Relaxed structures: P-3m1 MgCl2(0001) on R-3m Ba3Nb2O8(0001)

3 cells of MgCl2(0001) on 1 of Ba3Nb2O8(0001), with [01-10] along [1-210]; the film is strained by −4.1% and −4.1% in the plane and +4.0% along its normal. The learned potential PET-MAD placed the film on the substrate, for up to three pairs of terminations. DFT then relaxed up to 6 Å on each side of the interface, with the rest of the substrate held and the rest of the film rigid, and the same atoms of each slab alone.

The interface (9 Ba, 24 Cl, 12 Mg, 6 Nb and 24 O atoms), relaxed in r2SCAN+rVV10:
75
Lattice="6.0061 0 0 -3.003 5.2014 0 0 0 57.6" pbc="T T F"
Ba 3 5.2 7.082
O 2.592 0.048 7.66
O 4.671 2.223 7.674
O 1.748 2.94 7.684
Nb 3.003 1.732 8.293
O -2.994 5.19 9.516
Ba -0.007 3.478 9.732
O 3.01 1.703 10.14
Nb 0 0 11.363
O 0 1.741 11.977
O -1.495 4.331 11.977
O 1.495 4.331 11.977
Ba 3.003 1.734 12.674
Ba 0 3.468 14.068
O 1.508 0.871 14.765
O 4.498 0.871 14.765
O 3.003 3.46 14.765
Nb 0 0 15.389
O 0 3.468 16.629
Ba 3.003 1.734 16.929
O 0 0 17.229
Nb 0 3.468 18.469
O 3.003 0.007 19.093
O 1.508 2.597 19.093
O 4.498 2.597 19.093
Ba 0 0 19.79
Ba 3.003 1.734 21.184
O 0 1.726 21.881
O -1.508 4.338 21.881
O 1.508 4.338 21.881
Nb -0.002 3.47 22.492
O 2.783 1.548 23.755
Ba 0.146 0.046 24.119
O -0.142 3.444 24.331
Nb 3.023 1.705 25.585
O 4.718 1.228 26.148
O 2.644 3.426 26.141
O 1.801 0.575 26.377
Ba 0.054 3.442 26.75
Cl 4.062 0.013 29.679
Cl 1.058 1.744 29.684
Cl -1.947 3.478 29.679
Mg 2.062 0.008 31.106
Mg -0.943 1.747 31.11
Mg 2.055 3.479 31.109
Cl 0.058 0.01 32.528
Cl 3.06 1.745 32.528
Cl 0.056 3.48 32.535
Cl 4.063 0.01 35.622
Cl 1.06 1.744 35.622
Cl -1.943 3.478 35.622
Mg 2.061 0.01 37.043
Mg -0.942 1.744 37.043
Mg 2.061 3.478 37.043
Cl 0.059 0.01 38.464
Cl 3.062 1.744 38.464
Cl 0.059 3.478 38.464
Cl 4.063 0.01 41.702
Cl 1.06 1.744 41.702
Cl -1.943 3.478 41.702
Mg 2.061 0.01 43.122
Mg -0.942 1.744 43.122
Mg 2.061 3.478 43.122
Cl 0.059 0.01 44.543
Cl 3.062 1.744 44.543
Cl 0.059 3.478 44.543
Cl 4.073 0.018 47.627
Cl 1.07 1.752 47.627
Cl -1.934 3.486 47.627
Mg 2.069 0.019 49.049
Mg -0.934 1.753 49.049
Mg 2.069 3.487 49.049
Cl 0.067 0.017 50.48
Cl 3.07 1.751 50.48
Cl 0.067 3.485 50.48

The strained slab of P-3m1 MgCl2(0001) alone (24 Cl and 12 Mg atoms), relaxed in r2SCAN+rVV10:
36
Lattice="6.0061 0 0 -3.003 5.2014 0 0 0 34.56" pbc="T T F"
Cl 4.068 0.008 6.878
Cl 1.064 1.742 6.877
Cl -1.938 3.475 6.878
Mg 2.065 0.01 8.306
Mg -0.938 1.744 8.307
Mg 2.065 3.478 8.307
Cl 0.064 0.01 9.726
Cl 3.067 1.744 9.727
Cl 0.064 3.477 9.726
Cl 4.067 0.01 12.825
Cl 1.064 1.744 12.825
Cl -1.939 3.478 12.825
Mg 2.065 0.01 14.246
Mg -0.938 1.744 14.246
Mg 2.065 3.478 14.246
Cl 0.063 0.01 15.666
Cl 3.066 1.744 15.666
Cl 0.063 3.478 15.666
Cl 4.067 0.01 18.904
Cl 1.064 1.744 18.904
Cl -1.939 3.478 18.904
Mg 2.065 0.01 20.325
Mg -0.938 1.744 20.325
Mg 2.065 3.478 20.325
Cl 0.063 0.01 21.746
Cl 3.066 1.744 21.746
Cl 0.063 3.478 21.746
Cl 4.076 0.018 24.83
Cl 1.074 1.752 24.83
Cl -1.93 3.486 24.83
Mg 2.073 0.019 26.251
Mg -0.93 1.753 26.251
Mg 2.073 3.487 26.251
Cl 0.071 0.017 27.683
Cl 3.074 1.751 27.683
Cl 0.071 3.485 27.683
